Relaxed structures: In0.75Al0.25As/In0.1875Ga0.8125Sb on In0.75Al0.25As(001)

Each layer is strained to the substrate's lattice, and an alloy is one quasirandom cell.

A superlattice of the two layers (Al5As24Ga20In23Sb24), relaxed in r2SCAN:
96
Lattice="8.4584 0 0 0 8.4584 0 0 0 37.0579" pbc="T T T"
In 4.224 8.454 0.629
In 0.006 4.235 0.708
Al 4.224 4.236 0.726
In 0.007 8.454 0.706
As 6.235 4.235 2.138
As 2.224 4.246 2.159
As 2.147 8.445 2.221
As 6.313 8.455 2.199
In 2.183 2.128 3.722
In 6.278 2.128 3.713
In 6.281 6.332 3.729
In 2.183 6.333 3.778
As 8.455 2.124 5.154
As 8.439 6.338 5.204
As 4.234 2.116 5.373
As 4.259 6.344 5.419
Al 4.248 0.021 6.725
In 8.43 0.024 6.716
Al 4.249 4.21 6.721
In 8.43 4.21 6.715
As 2.221 0.002 8.107
As 2.214 4.228 8.087
As 6.227 0.103 8.202
As 6.235 4.128 8.184
In 2.17 2.126 9.644
Al 6.286 2.127 9.639
In 2.177 6.333 9.64
In 6.286 6.335 9.637
As 8.355 2.111 10.994
As 0.001 6.351 11.091
As 4.334 2.2 11.163
As 4.233 6.259 11.262
In 8.435 0.028 12.604
Al 4.249 4.206 12.612
In 8.437 4.204 12.589
In 4.25 0.026 12.672
As 2.217 4.2 14.006
As 6.238 4.222 14.054
As 2.092 0.02 14.158
As 6.366 0.003 14.207
In 2.142 6.291 15.614
In 2.142 2.162 15.663
In 6.318 2.163 15.68
In 6.319 6.292 15.669
As 0.006 2.241 17.186
As 0.016 6.214 17.164
As 4.215 6.337 17.243
As 4.224 2.119 17.265
Ga 0.007 4.233 18.631
Ga 4.223 4.233 18.594
In 0.006 8.451 18.575
Ga 4.222 8.453 18.586
Sb 2.141 4.231 20.18
Sb 6.319 4.233 20.166
Sb 2.213 8.455 20.241
Sb 6.245 8.453 20.227
Ga 6.283 2.129 21.742
Ga 2.176 2.13 21.755
Ga 2.176 6.327 21.759
Ga 6.283 6.327 21.751
Sb 8.456 2.114 23.19
Sb 8.457 6.343 23.195
Sb 4.233 2.123 23.399
Sb 4.232 6.334 23.404
In 0 0.001 24.956
Ga 4.232 0 24.968
In -0.001 4.227 24.958
Ga 4.231 4.228 24.964
Sb 2.202 0 26.626
Sb 6.258 0 26.628
Sb 2.214 4.228 26.611
Sb 6.246 4.228 26.613
Ga 2.171 2.123 28.167
Ga 6.29 2.123 28.168
Ga 2.171 6.334 28.167
Ga 6.29 6.334 28.168
Sb 0.001 2.181 29.638
Sb 0.001 6.278 29.64
Sb 4.23 2.109 29.794
Sb 4.231 6.348 29.795
In 0 0.001 31.337
Ga 0 4.228 31.266
Ga 4.231 4.228 31.335
Ga 4.231 0.001 31.355
Sb 2.098 4.228 32.856
Sb 6.362 4.227 32.86
Sb 2.207 0.001 32.996
Sb 6.254 0.002 33
Ga 2.142 2.159 34.478
Ga 6.318 2.159 34.487
Ga 2.142 6.3 34.472
Ga 6.319 6.3 34.477
Sb 0.005 2.118 35.986
Sb 0.003 6.341 35.975
Sb 4.225 2.238 36.066
Sb 4.228 6.221 36.054
